Relaxed structures from a DFT study of the reaction N-Hf(NEtMe)3* + NH3 + NH3 → N-Hf(NH2)(NEtMe)2* + HNEtMe + NH3 (co-reactant's ligand exchange; following N-H* + Hf(NEtMe)4 → N-Hf(NEtMe)3* + HNEtMe; the grafted Hf is bonded to one NH and one NH2 of the surface) on β-Si3N4(0001) with 6.0 NH2 and 6.0 NH per nm²

They can include metastable forms and reference structures, such as a clean host or a free molecule. Learned potentials proposed many of the starting structures, and made any amorphous part.

A slab (C9H68HfN72Si45), relaxed in r2SCAN+rVV10 with the first 60 atoms held:
195
Lattice="13.1581 0 0 -6.5791 11.3953 0 0 0 27.5" pbc="T T F"
H 10.907 0.976 6
H 6.859 1.361 6
H 1.971 1.461 6
H 4.328 4.775 6
H 0.28 5.159 6
H 8.55 5.26 6
H -2.251 8.573 6
H 6.859 8.958 6
H 1.971 9.058 6
H 4.546 1.866 6.36
H -0.657 2.727 6.36
H 9.268 3.005 6.359
H -2.033 5.664 6.36
H 5.922 6.525 6.36
H 2.69 6.803 6.359
H 4.546 9.463 6.36
H -0.657 10.323 6.36
H -3.89 10.602 6.359
N 8.772 0 7.197
Si 10.487 0.212 7.197
Si 7.731 1.378 7.197
Si 1.52 2.207 7.197
N -0.203 2.392 7.197
N 4.609 2.426 7.197
N 8.752 2.779 7.197
N 2.193 3.798 7.197
Si 3.908 4.011 7.197
Si 1.152 5.177 7.197
Si 8.099 6.006 7.197
N -1.97 6.225 7.197
N 6.376 6.19 7.197
N 2.173 6.577 7.197
N -4.386 7.597 7.197
Si -2.672 7.809 7.197
Si 7.731 8.975 7.197
Si 1.52 9.804 7.197
N -0.203 9.989 7.197
N 4.609 10.023 7.197
N -4.406 10.375 7.197
N 4.386 0 8.649
N 10.985 1.02 8.649
N 1.97 1.372 8.649
N 6.782 1.406 8.649
Si 5.059 1.591 8.649
Si -1.152 2.42 8.649
Si 9.251 3.586 8.649
N -2.193 3.798 8.649
N 4.406 4.818 8.649
N 0.203 5.205 8.649
N 8.549 5.171 8.649
Si -1.52 5.39 8.649
Si 5.427 6.218 8.649
Si 2.672 7.384 8.649
N 4.386 7.597 8.649
N -2.173 8.617 8.649
N 1.97 8.969 8.649
N 6.782 9.003 8.649
Si 5.059 9.188 8.649
Si -1.152 10.017 8.649
Si -3.908 11.183 8.649
Si 10.492 0.199 10.102
Si 7.74 1.387 10.1
Si 1.505 2.21 10.101
N -0.221 2.391 10.096
N 4.616 2.415 10.092
N 8.764 2.79 10.094
N 2.192 3.801 10.13
Si 3.913 3.999 10.1
Si 1.159 5.192 10.102
Si 8.085 6.006 10.102
N -1.962 6.21 10.097
N 6.36 6.191 10.095
N 2.181 6.594 10.1
N -4.386 7.597 10.131
Si -2.665 7.796 10.1
Si 7.737 8.987 10.099
Si 1.506 9.799 10.115
N -0.218 9.987 10.092
N 4.615 10.007 10.097
N -4.402 10.389 10.092
N 2.194 11.391 10.131
N 6.796 1.423 11.548
N -2.167 8.601 11.549
Si -1.168 10.013 11.546
Si -3.912 11.203 11.548
N 4.382 0.005 11.633
N 10.99 0.995 11.559
N 1.953 1.378 11.553
Si 5.079 1.588 11.551
Si -1.162 2.402 11.561
Si 9.247 3.599 11.556
N 4.413 4.799 11.555
N 0.218 5.224 11.559
N 8.533 5.174 11.555
Si -1.503 5.384 11.56
Si 5.416 6.205 11.556
Si 2.662 7.402 11.566
N 1.937 8.969 11.585
N 6.793 9.016 11.554
Si 5.073 9.18 11.557
N -2.191 3.796 11.655
N 4.384 7.594 11.654
N -0.153 2.41 12.939
N 4.574 2.449 12.936
N 8.748 2.725 12.937
N 6.424 6.22 12.938
N -2.017 6.253 12.944
N -0.179 10.047 12.928
N 4.554 10.042 12.944
N -4.399 10.325 12.929
Si 10.463 0.221 13.021
Si 7.716 1.361 13.016
Si 1.542 2.204 13.019
Si 3.906 4.016 13.015
Si 1.151 5.15 13.018
Si 8.118 6.008 13.017
N 2.192 6.514 12.957
Si -2.68 7.831 13.012
Si 7.734 8.962 13.006
Si 1.507 9.806 13.064
N 2.203 3.793 13.18
N -4.382 7.596 13.175
N 2.185 11.393 13.176
H 4.176 1.816 13.627
H 9.508 2.676 13.615
H -0.49 3.084 13.626
H -2.469 5.623 13.608
H 2.982 6.406 13.597
H 6.084 6.897 13.62
H 4.177 9.407 13.644
H -3.64 10.275 13.608
H -0.523 10.733 13.599
N 10.909 1.119 14.425
N 6.73 1.272 14.422
N 2.108 1.374 14.426
N 4.343 4.926 14.42
N 0.133 5.054 14.407
N 8.683 5.177 14.426
H 1.876 7.975 14.361
N -2.253 8.758 14.407
N 6.742 8.905 14.42
H -0.586 5.758 14.486
H -1.273 8.976 14.527
N 1.88 8.988 14.537
H 6.1 9.675 14.544
H 1.799 0.423 14.563
H 11.884 1.323 14.59
H 6.09 2.023 14.626
H 8.37 4.225 14.555
H 5.324 5.127 14.555
H 7.224 0.933 15.242
H 10.415 0.878 15.271
H 2.051 1.91 15.281
H 3.91 4.609 15.276
H 0.609 4.902 15.285
H 8.613 5.709 15.283
H -2.659 8.416 15.267
H 7.261 8.726 15.269
H -0.603 7.115 15.934
H 8.957 2.338 16.121
H 4.407 9.92 16.105
H 5.132 8.336 16.295
Hf 1.679 9.348 16.553
C 4.605 9.127 16.84
C -0.698 7.221 17.016
H 3.011 5.966 17.085
H 4.744 6.291 17.108
N 1.398 11.323 17.11
H 6.324 1.285 17.151
C 8.936 2.255 17.21
H -1.121 5.11 17.22
H -1.736 7.543 17.209
H -0.676 10.979 17.237
H 9.992 0.384 17.38
N 0.222 8.255 17.439
N 3.368 8.671 17.441
C 6.647 0.319 17.558
H 8.022 2.735 17.568
H 9.783 2.816 17.61
H 0.559 5.55 17.58
H 5.289 9.552 17.591
C 9.013 0.795 17.657
C -0.482 5.865 17.683
C 3.848 6.246 17.73
C 3.556 7.592 18.392
H 3.995 5.46 18.476
H 6.596 0.396 18.656
H -0.718 5.892 18.748
H 8.98 0.767 18.76
C 0.07 8.623 18.839
H 2.65 7.498 18.998
H 4.374 7.845 19.084
H -0.947 8.984 19.055
H 0.763 9.432 19.103
H 0.285 7.791 19.521

A slab (C6H62HfN72Si45), relaxed in r2SCAN+rVV10 with the first 60 atoms held:
186
Lattice="13.1581 0 0 -6.5791 11.3953 0 0 0 27.5" pbc="T T F"
H 10.907 0.976 6
H 6.859 1.361 6
H 1.971 1.461 6
H 4.328 4.775 6
H 0.28 5.159 6
H 8.55 5.26 6
H -2.251 8.573 6
H 6.859 8.958 6
H 1.971 9.058 6
H 4.546 1.866 6.36
H -0.657 2.727 6.36
H 9.269 3.005 6.359
H -2.033 5.664 6.36
H 5.922 6.525 6.36
H 2.689 6.803 6.359
H 4.546 9.463 6.36
H -0.657 10.323 6.36
H -3.89 10.602 6.359
N 8.772 0 7.197
Si 10.487 0.212 7.197
Si 7.731 1.379 7.197
Si 1.52 2.207 7.197
N -0.203 2.392 7.197
N 4.609 2.426 7.197
N 8.752 2.779 7.197
N 2.193 3.798 7.197
Si 3.908 4.011 7.197
Si 1.152 5.177 7.197
Si 8.099 6.006 7.197
N -1.97 6.225 7.197
N 6.376 6.191 7.197
N 2.173 6.577 7.197
N -4.386 7.597 7.197
Si -2.672 7.809 7.197
Si 7.731 8.975 7.197
Si 1.52 9.804 7.197
N -0.203 9.989 7.197
N 4.609 10.023 7.197
N -4.406 10.375 7.197
N 4.386 0 8.649
N 10.985 1.02 8.649
N 1.97 1.372 8.649
N 6.783 1.406 8.649
Si 5.059 1.591 8.649
Si -1.152 2.42 8.649
Si 9.251 3.586 8.649
N -2.193 3.799 8.649
N 4.406 4.818 8.649
N 0.203 5.205 8.649
N 8.549 5.171 8.649
Si -1.52 5.389 8.649
Si 5.427 6.218 8.649
Si 2.672 7.384 8.649
N 4.386 7.597 8.649
N -2.173 8.617 8.649
N 1.97 8.969 8.649
N 6.782 9.003 8.649
Si 5.059 9.188 8.649
Si -1.152 10.017 8.649
Si -3.908 11.183 8.649
Si 10.487 0.2 10.09
Si 7.734 1.387 10.101
Si 1.506 2.207 10.103
N -0.22 2.393 10.097
N 4.612 2.411 10.092
N 8.761 2.789 10.098
N 2.191 3.798 10.128
Si 3.911 3.997 10.1
Si 1.16 5.191 10.104
Si 8.085 6.01 10.1
N -1.96 6.214 10.094
N 6.359 6.187 10.096
N 2.178 6.595 10.1
N -4.384 7.597 10.124
Si -2.664 7.799 10.102
Si 7.742 8.987 10.099
Si 1.503 9.801 10.108
N -0.221 9.985 10.099
N 4.619 10.013 10.09
N -4.399 10.39 10.095
N 2.191 11.394 10.129
N 10.977 1.017 11.54
N 6.788 1.41 11.548
Si 9.251 3.609 11.55
Si 5.083 9.175 11.54
N 1.942 1.375 11.56
Si 5.068 1.582 11.552
Si -1.164 2.415 11.556
N -2.19 3.806 11.648
N 4.401 4.799 11.555
N 0.217 5.218 11.559
N 8.542 5.184 11.555
Si -1.5 5.392 11.555
Si 5.409 6.2 11.556
Si 2.66 7.408 11.566
N -2.171 8.598 11.558
N 1.956 8.984 11.566
N 6.798 9.005 11.551
Si -1.161 10 11.567
Si -3.917 11.197 11.561
N 4.384 7.594 11.653
N -2.197 11.389 11.654
N 4.539 2.449 12.925
N 8.737 2.735 12.923
N 6.416 6.199 12.938
N -2.013 6.258 12.938
N 4.583 10.058 12.91
N -4.421 10.323 12.941
Si 10.458 0.211 12.966
Si 7.694 1.382 13.025
Si 1.521 2.204 13.027
N -0.181 2.394 12.955
Si 3.879 4.021 13.016
Si 1.137 5.171 13.028
Si 8.111 6.011 13.014
N 2.158 6.541 12.953
Si -2.684 7.828 13.024
Si 7.713 8.957 13.024
N -0.158 9.996 12.953
Si 1.539 9.796 13.057
N 8.759 0.024 13.174
N 2.173 3.797 13.18
N 8.771 7.594 13.179
H 4.129 1.815 13.61
H -0.515 3.066 13.646
H 2.902 6.507 13.649
H 6.082 6.884 13.617
H 4.188 9.42 13.599
H -3.67 10.286 13.63
H -0.5 10.659 13.649
H -2.346 5.618 13.653
H 9.145 3.105 13.771
N 6.708 1.334 14.424
N 2.087 1.379 14.434
N 4.315 4.917 14.422
N 0.138 5.098 14.442
N -2.262 8.725 14.433
N 6.731 8.845 14.433
H 5.994 2.044 14.502
N 8.613 5.165 14.457
N 2.151 9.191 14.525
H 1.784 0.428 14.586
N 10.931 0.775 14.561
H 5.285 5.147 14.574
H -0.457 5.897 14.613
H -1.293 8.945 14.61
H 11.94 0.784 14.678
H 1.986 8.217 14.744
H 6.035 9.528 14.697
H 10.6 1.702 14.8
H 8.004 4.413 14.755
H 8.757 5.795 15.236
H 7.204 8.484 15.249
H 7.263 1.249 15.279
H 2.062 1.918 15.288
H 3.854 4.647 15.278
H 0.655 4.861 15.278
H -2.751 8.479 15.281
H 4.448 7.504 15.602
Hf 2.891 10.576 15.946
H 0.35 8.634 16.294
H 9.249 2.005 16.425
H -0.738 10.838 16.53
N 8.861 1.085 16.595
C 4.272 7.537 16.679
N 4.685 9.99 16.781
H 3.198 7.636 16.855
H 6.631 10.834 16.907
H 11.87 0.602 17.018
H 4.601 6.586 17.106
H 6.113 8.517 17.187
C 5.029 8.686 17.318
C 0.395 9.14 17.264
H -1.731 9.604 17.323
C 5.606 10.988 17.29
H 8.226 1.169 17.38
N 1.704 9.754 17.406
C -0.77 10.126 17.359
H 0.273 8.363 18.037
H -0.738 10.689 18.294
H 4.866 8.673 18.41
H 5.67 10.956 18.389
C 2.022 10.031 18.794
H 3.042 10.412 18.882
H 1.358 10.784 19.248
H 1.944 9.122 19.41

A slab (C6H62HfN72Si45), relaxed in r2SCAN+rVV10 with the first 60 atoms held:
186
Lattice="13.1581 0 0 -6.5791 11.3953 0 0 0 27.5" pbc="T T F"
H 10.907 0.976 6
H 6.859 1.361 6
H 1.971 1.461 6
H 4.328 4.775 6
H 0.28 5.159 6
H 8.55 5.26 6
H -2.251 8.573 6
H 6.859 8.958 6
H 1.971 9.058 6
H 4.546 1.866 6.36
H -0.657 2.727 6.36
H 9.269 3.005 6.359
H -2.033 5.664 6.36
H 5.922 6.525 6.36
H 2.689 6.803 6.359
H 4.546 9.463 6.36
H -0.657 10.323 6.36
H -3.89 10.602 6.359
N 8.772 0 7.197
Si 10.487 0.212 7.197
Si 7.731 1.379 7.197
Si 1.52 2.207 7.197
N -0.203 2.392 7.197
N 4.609 2.426 7.197
N 8.752 2.779 7.197
N 2.193 3.798 7.197
Si 3.908 4.011 7.197
Si 1.152 5.177 7.197
Si 8.099 6.006 7.197
N -1.97 6.225 7.197
N 6.376 6.191 7.197
N 2.173 6.577 7.197
N -4.386 7.597 7.197
Si -2.672 7.809 7.197
Si 7.731 8.975 7.197
Si 1.52 9.804 7.197
N -0.203 9.989 7.197
N 4.609 10.023 7.197
N -4.406 10.375 7.197
N 4.386 0 8.649
N 10.985 1.02 8.649
N 1.97 1.372 8.649
N 6.783 1.406 8.649
Si 5.059 1.591 8.649
Si -1.152 2.42 8.649
Si 9.251 3.586 8.649
N -2.193 3.799 8.649
N 4.406 4.818 8.649
N 0.203 5.205 8.649
N 8.549 5.171 8.649
Si -1.52 5.389 8.649
Si 5.427 6.218 8.649
Si 2.672 7.384 8.649
N 4.386 7.597 8.649
N -2.173 8.617 8.649
N 1.97 8.969 8.649
N 6.782 9.003 8.649
Si 5.059 9.188 8.649
Si -1.152 10.017 8.649
Si -3.908 11.183 8.649
N 8.771 -0.001 10.128
Si 10.488 0.199 10.091
Si 7.735 1.387 10.101
Si 1.506 2.207 10.103
N -0.22 2.393 10.096
N 4.612 2.411 10.091
N 8.761 2.789 10.098
N 2.191 3.798 10.128
Si 3.911 3.997 10.1
Si 1.16 5.191 10.104
Si 8.085 6.01 10.1
N -1.961 6.213 10.094
N 6.359 6.187 10.096
N 2.178 6.596 10.1
N -4.385 7.598 10.125
Si -2.664 7.799 10.102
Si 7.741 8.987 10.099
Si 1.504 9.802 10.109
N -0.221 9.985 10.098
N 4.619 10.012 10.09
N -4.399 10.39 10.095
N 10.981 1.015 11.541
N 6.788 1.412 11.547
Si 9.25 3.609 11.55
Si 5.081 9.173 11.541
N 1.942 1.374 11.56
Si 5.068 1.582 11.552
Si -1.163 2.414 11.556
N -2.191 3.805 11.648
N 4.4 4.799 11.555
N 0.216 5.216 11.558
N 8.541 5.184 11.555
Si -1.501 5.391 11.554
Si 5.408 6.2 11.556
Si 2.658 7.409 11.567
N -2.171 8.597 11.559
N 1.957 8.986 11.567
N 6.798 9.006 11.551
Si -1.159 10 11.566
Si -3.916 11.197 11.56
N 4.383 7.593 11.653
N -2.196 11.389 11.652
N 4.536 2.449 12.923
N 8.735 2.736 12.924
N 6.416 6.201 12.938
N -2.014 6.255 12.937
N 4.579 10.052 12.912
N -4.417 10.322 12.94
Si 10.461 0.209 12.968
Si 7.694 1.381 13.024
Si 1.521 2.204 13.026
N -0.181 2.396 12.955
Si 3.878 4.022 13.016
Si 1.135 5.171 13.028
Si 8.111 6.011 13.014
N 2.151 6.543 12.952
Si -2.682 7.826 13.025
Si 7.716 8.958 13.023
N -0.157 9.997 12.952
Si 1.54 9.799 13.059
N 8.763 0.027 13.171
N 2.172 3.798 13.181
N 8.772 7.594 13.181
H 4.126 1.814 13.608
H -0.513 3.069 13.644
H 6.081 6.883 13.618
H 4.174 9.414 13.596
H -3.666 10.285 13.629
H -0.501 10.663 13.644
H -2.35 5.615 13.651
H 2.883 6.529 13.661
H 9.161 3.092 13.769
N 6.699 1.324 14.416
N 2.087 1.378 14.433
N 4.317 4.914 14.422
N 0.133 5.092 14.44
N -2.249 8.717 14.436
N 6.734 8.851 14.432
H 5.983 2.032 14.492
N 8.612 5.165 14.457
N 2.14 9.203 14.536
H 1.786 0.426 14.582
N 10.948 0.765 14.563
H 5.288 5.14 14.574
H -0.461 5.891 14.614
H -1.272 8.913 14.599
H 11.958 0.746 14.675
H 8.008 4.406 14.746
H 6.037 9.538 14.685
H 10.65 1.701 14.811
H 1.913 8.25 14.794
H 8.741 5.794 15.24
H 7.242 1.23 15.278
H 2.058 1.915 15.288
H 3.856 4.642 15.278
H 0.65 4.852 15.276
H -2.722 8.448 15.287
H 7.21 8.504 15.252
H 4.487 7.527 15.543
Hf 2.895 10.587 15.962
H 0.041 10.019 16.219
H 9.17 2.04 16.283
N 8.863 1.115 16.557
C 4.296 7.536 16.617
H 3.219 7.628 16.777
N 4.673 9.986 16.804
H 4.62 6.577 17.029
H 6.6 10.861 16.971
H 11.817 0.601 17.096
H 6.127 8.522 17.152
C 0.292 9.751 17.249
C 5.042 8.671 17.292
C 5.571 10.988 17.349
H 8.294 1.221 17.387
H -0.105 8.739 17.425
N 1.723 9.843 17.466
H -0.263 10.439 17.908
H 4.886 8.618 18.385
H 5.624 10.93 18.448
C 2.078 9.791 18.87
H 2.363 7.648 19.029
H 3.139 10.038 18.966
H 1.526 10.571 19.427
H 0.756 8.186 19.53
C 1.817 8.443 19.54
H 2.141 8.466 20.583

A slab (C6H62HfN72Si45), relaxed in r2SCAN+rVV10 with the first 60 atoms held:
186
Lattice="13.1581 0 0 -6.5791 11.3953 0 0 0 27.5" pbc="T T F"
H 10.907 0.976 6
H 6.859 1.361 6
H 1.971 1.461 6
H 4.328 4.775 6
H 0.28 5.159 6
H 8.55 5.26 6
H -2.251 8.573 6
H 6.859 8.958 6
H 1.971 9.058 6
H 4.546 1.866 6.36
H -0.657 2.727 6.36
H 9.269 3.005 6.359
H -2.033 5.664 6.36
H 5.922 6.525 6.36
H 2.689 6.803 6.359
H 4.546 9.463 6.36
H -0.657 10.323 6.36
H -3.89 10.602 6.359
N 8.772 0 7.197
Si 10.487 0.212 7.197
Si 7.731 1.379 7.197
Si 1.52 2.207 7.197
N -0.203 2.392 7.197
N 4.609 2.426 7.197
N 8.752 2.779 7.197
N 2.193 3.798 7.197
Si 3.908 4.011 7.197
Si 1.152 5.177 7.197
Si 8.099 6.006 7.197
N -1.97 6.225 7.197
N 6.376 6.191 7.197
N 2.173 6.577 7.197
N -4.386 7.597 7.197
Si -2.672 7.809 7.197
Si 7.731 8.975 7.197
Si 1.52 9.804 7.197
N -0.203 9.989 7.197
N 4.609 10.023 7.197
N -4.406 10.375 7.197
N 4.386 0 8.649
N 10.985 1.02 8.649
N 1.97 1.372 8.649
N 6.783 1.406 8.649
Si 5.059 1.591 8.649
Si -1.152 2.42 8.649
Si 9.251 3.586 8.649
N -2.193 3.799 8.649
N 4.406 4.818 8.649
N 0.203 5.205 8.649
N 8.549 5.171 8.649
Si -1.52 5.389 8.649
Si 5.427 6.218 8.649
Si 2.672 7.384 8.649
N 4.386 7.597 8.649
N -2.173 8.617 8.649
N 1.97 8.969 8.649
N 6.782 9.003 8.649
Si 5.059 9.188 8.649
Si -1.152 10.017 8.649
Si -3.908 11.183 8.649
Si 10.488 0.199 10.092
Si 7.734 1.388 10.103
Si 1.506 2.207 10.103
N -0.22 2.392 10.096
N 4.616 2.412 10.093
N 8.761 2.789 10.098
N 2.191 3.798 10.128
Si 3.911 3.997 10.101
Si 1.16 5.19 10.103
Si 8.085 6.009 10.101
N -1.961 6.213 10.094
N 6.359 6.186 10.096
N 2.178 6.595 10.099
N -4.384 7.597 10.124
Si -2.664 7.799 10.102
Si 7.742 8.986 10.099
Si 1.503 9.801 10.108
N -0.221 9.987 10.098
N 4.618 10.012 10.09
N -4.399 10.39 10.094
N 2.191 11.394 10.135
N 10.98 1.014 11.542
N 6.797 9.005 11.548
Si 5.081 9.172 11.539
N 1.943 1.375 11.56
N 6.791 1.409 11.553
Si 5.069 1.584 11.555
Si -1.162 2.415 11.557
Si 9.252 3.608 11.55
N -2.19 3.805 11.648
N 4.401 4.8 11.556
N 0.216 5.217 11.557
N 8.54 5.182 11.555
Si -1.5 5.392 11.555
Si 5.409 6.2 11.555
Si 2.659 7.407 11.565
N 4.383 7.593 11.649
N -2.171 8.599 11.556
N 1.955 8.983 11.564
Si -1.162 10.003 11.564
Si -3.917 11.198 11.559
N -2.197 11.392 11.653
N 4.538 2.452 12.928
N 8.746 2.729 12.924
N 6.415 6.2 12.938
N -2.013 6.257 12.936
N 2.156 6.54 12.95
N -0.158 10.004 12.948
N 4.579 10.05 12.911
N -4.42 10.321 12.938
Si 10.469 0.208 12.972
Si 7.699 1.38 13.031
Si 1.523 2.204 13.027
N -0.178 2.398 12.953
Si 3.88 4.027 13.019
Si 1.136 5.17 13.028
Si 8.11 6.009 13.015
Si -2.685 7.828 13.021
Si 7.713 8.957 13.02
Si 1.536 9.788 13.056
N 8.767 0.019 13.206
N 2.175 3.798 13.182
N 8.77 7.593 13.176
H 4.12 1.817 13.608
H -0.511 3.069 13.644
H -2.356 5.619 13.649
H 6.08 6.882 13.619
H 4.184 9.414 13.602
H -3.668 10.28 13.626
H -0.5 10.662 13.648
H 2.892 6.52 13.654
H 9.183 3.07 13.769
N 6.707 1.341 14.427
N 2.09 1.377 14.432
N 4.316 4.926 14.428
N 0.132 5.092 14.439
N -2.264 8.729 14.426
N 6.728 8.846 14.424
H 5.982 2.043 14.477
N 8.619 5.166 14.454
N 2.128 9.179 14.525
H 1.794 0.424 14.581
N 10.964 0.769 14.561
H 5.292 5.142 14.569
H -0.467 5.887 14.609
H -1.296 8.953 14.599
H 11.971 0.718 14.683
H 8.036 4.388 14.738
H 6.015 9.517 14.673
H 10.69 1.716 14.797
H 1.927 8.218 14.77
H 8.735 5.791 15.242
H 7.2 8.499 15.246
H 7.272 1.316 15.279
H 2.066 1.912 15.288
H 3.879 4.613 15.284
H 0.648 4.855 15.276
H -2.746 8.477 15.277
Hf 2.813 10.645 15.898
H 4.132 7.895 16.198
H 0.193 8.828 16.231
H 9.387 2.098 16.38
H -0.923 11.035 16.43
N 8.933 1.208 16.547
N 4.537 9.879 16.708
H 5.738 8.167 16.841
H 6.576 10.423 16.933
C 4.681 8.451 16.967
H 11.98 0.339 17.162
C 0.211 9.349 17.192
H -1.921 9.787 17.193
H 8.276 1.352 17.305
N 1.512 9.973 17.346
C -0.969 10.321 17.256
C 5.576 10.669 17.333
H 0.081 8.581 17.975
H -0.972 10.88 18.195
C 4.208 7.993 18.345
H 3.133 8.137 18.438
H 5.624 10.526 18.422
H 4.433 6.933 18.49
C 1.748 10.398 18.712
H 2.79 10.699 18.845
H 1.126 11.255 19.017
H 4.701 8.548 19.145
H 1.542 9.584 19.426

A slab (C6H62HfN72Si45), relaxed in r2SCAN+rVV10 with the first 60 atoms held:
186
Lattice="13.1581 0 0 -6.5791 11.3953 0 0 0 27.5" pbc="T T F"
H 10.907 0.976 6
H 6.859 1.361 6
H 1.971 1.461 6
H 4.328 4.775 6
H 0.28 5.159 6
H 8.55 5.26 6
H -2.251 8.573 6
H 6.859 8.958 6
H 1.971 9.058 6
H 4.546 1.866 6.36
H -0.657 2.727 6.36
H 9.268 3.005 6.359
H -2.033 5.664 6.36
H 5.922 6.525 6.36
H 2.69 6.803 6.359
H 4.546 9.463 6.36
H -0.657 10.323 6.36
H -3.89 10.602 6.359
N 8.772 0 7.197
Si 10.487 0.212 7.197
Si 7.731 1.378 7.197
Si 1.52 2.207 7.197
N -0.203 2.392 7.197
N 4.609 2.426 7.197
N 8.752 2.779 7.197
N 2.193 3.798 7.197
Si 3.908 4.011 7.197
Si 1.152 5.177 7.197
Si 8.099 6.006 7.197
N -1.97 6.225 7.197
N 6.376 6.19 7.197
N 2.173 6.577 7.197
N -4.386 7.597 7.197
Si -2.672 7.809 7.197
Si 7.731 8.975 7.197
Si 1.52 9.804 7.197
N -0.203 9.989 7.197
N 4.609 10.023 7.197
N -4.406 10.375 7.197
N 4.386 0 8.649
N 10.985 1.02 8.649
N 1.97 1.372 8.649
N 6.782 1.406 8.649
Si 5.059 1.591 8.649
Si -1.152 2.42 8.649
Si 9.251 3.586 8.649
N -2.193 3.798 8.649
N 4.406 4.818 8.649
N 0.203 5.205 8.649
N 8.549 5.171 8.649
Si -1.52 5.39 8.649
Si 5.427 6.218 8.649
Si 2.672 7.384 8.649
N 4.386 7.597 8.649
N -2.173 8.617 8.649
N 1.97 8.969 8.649
N 6.782 9.003 8.649
Si 5.059 9.188 8.649
Si -1.152 10.017 8.649
Si -3.908 11.183 8.649
Si 10.49 0.199 10.1
Si 7.738 1.389 10.1
Si 1.507 2.209 10.103
N -0.219 2.391 10.096
N 4.614 2.414 10.094
N 8.762 2.79 10.094
N 2.19 3.8 10.132
Si 3.912 3.999 10.102
Si 1.158 5.191 10.106
Si 8.085 6.007 10.101
N -1.961 6.209 10.097
N 6.36 6.189 10.095
N 2.181 6.592 10.095
N -4.385 7.598 10.13
Si -2.663 7.796 10.102
Si 7.739 8.988 10.101
Si 1.505 9.803 10.106
N -0.219 9.988 10.094
N 4.617 10.009 10.097
N -4.399 10.39 10.096
N 2.192 11.393 10.127
N 6.794 1.424 11.549
N 4.384 0.003 11.646
N 10.985 0.999 11.556
N 1.952 1.378 11.559
Si 5.077 1.59 11.555
Si -1.167 2.401 11.552
Si 9.243 3.6 11.555
N 4.407 4.801 11.557
N 0.219 5.225 11.567
N 8.533 5.174 11.553
Si -1.502 5.38 11.558
Si 5.415 6.204 11.557
Si 2.669 7.405 11.553
N -2.163 8.597 11.556
N 1.948 8.974 11.565
N 6.796 9.017 11.555
Si 5.076 9.185 11.558
Si -1.163 10.009 11.554
Si -3.911 11.2 11.557
N 10.965 3.793 11.654
N 4.389 7.598 11.651
N -0.156 2.399 12.933
N 4.57 2.459 12.936
N 8.739 2.733 12.939
N -2.029 6.235 12.943
N 6.421 6.21 12.938
N 2.195 6.517 12.937
N -0.163 10.031 12.935
N 4.56 10.051 12.944
N -4.401 10.319 12.939
Si 10.465 0.229 13.019
Si 7.713 1.366 13.02
Si 1.542 2.207 13.024
Si 3.897 4.025 13.024
Si 1.15 5.165 13.038
Si 8.114 6.004 13.014
Si -2.679 7.818 13.014
Si 7.732 8.954 13.012
Si 1.53 9.813 13.039
N 8.767 0.008 13.17
N 2.19 3.796 13.19
N -4.382 7.59 13.174
H 4.194 1.824 13.638
H 9.483 2.705 13.633
H -2.512 5.607 13.587
H 2.978 6.419 13.586
H 6.083 6.886 13.623
H 4.157 9.419 13.633
H -3.646 10.277 13.623
H -0.51 10.709 13.613
H -0.57 2.973 13.658
H 1.907 7.958 14.252
N 10.905 1.121 14.439
N 6.728 1.272 14.422
N 2.089 1.38 14.436
N 4.322 4.937 14.426
N 8.684 5.18 14.427
N -2.223 8.713 14.42
N 6.728 8.874 14.414
N 0.241 5.236 14.5
H -0.647 5.719 14.486
H -1.231 8.894 14.505
N 1.987 8.965 14.463
H 6.061 9.621 14.537
H 1.793 0.428 14.591
H 11.888 1.214 14.65
H 8.344 4.242 14.589
H 5.294 5.141 14.602
H 6.099 2.025 14.653
H 0.243 4.446 15.125
H 7.156 0.85 15.237
H 10.378 0.859 15.262
H 2.11 1.92 15.288
H 3.817 4.711 15.27
H 8.634 5.738 15.268
H -2.588 8.329 15.282
H 7.221 8.679 15.274
H 4.919 10.232 16.131
H 0.65 6.72 16.323
Hf 1.832 9.121 16.484
H -1.013 9.923 16.47
H 5.494 0.27 16.64
H 8.308 2.013 16.809
N 0.885 7.41 17.035
C 4.913 9.81 17.137
C -0.666 10.754 17.088
H 5.673 9.017 17.167
N 0.788 10.764 17.164
H 6.681 2.07 17.496
N 3.591 9.342 17.464
C 7.719 1.805 17.706
H 5.236 10.602 17.831
H 0.645 7.037 17.942
C 7.861 0.344 18.128
H -1.116 10.635 18.086
H 8.919 0.137 18.314
H 8.072 2.46 18.506
H 3.791 6.837 18.611
C 3.43 8.95 18.856
H 7.336 0.205 19.089
H 5.224 7.752 19.102
H 2.353 8.828 19.064
C 4.145 7.658 19.237
H 3.761 9.77 19.515
H 3.962 7.406 20.283
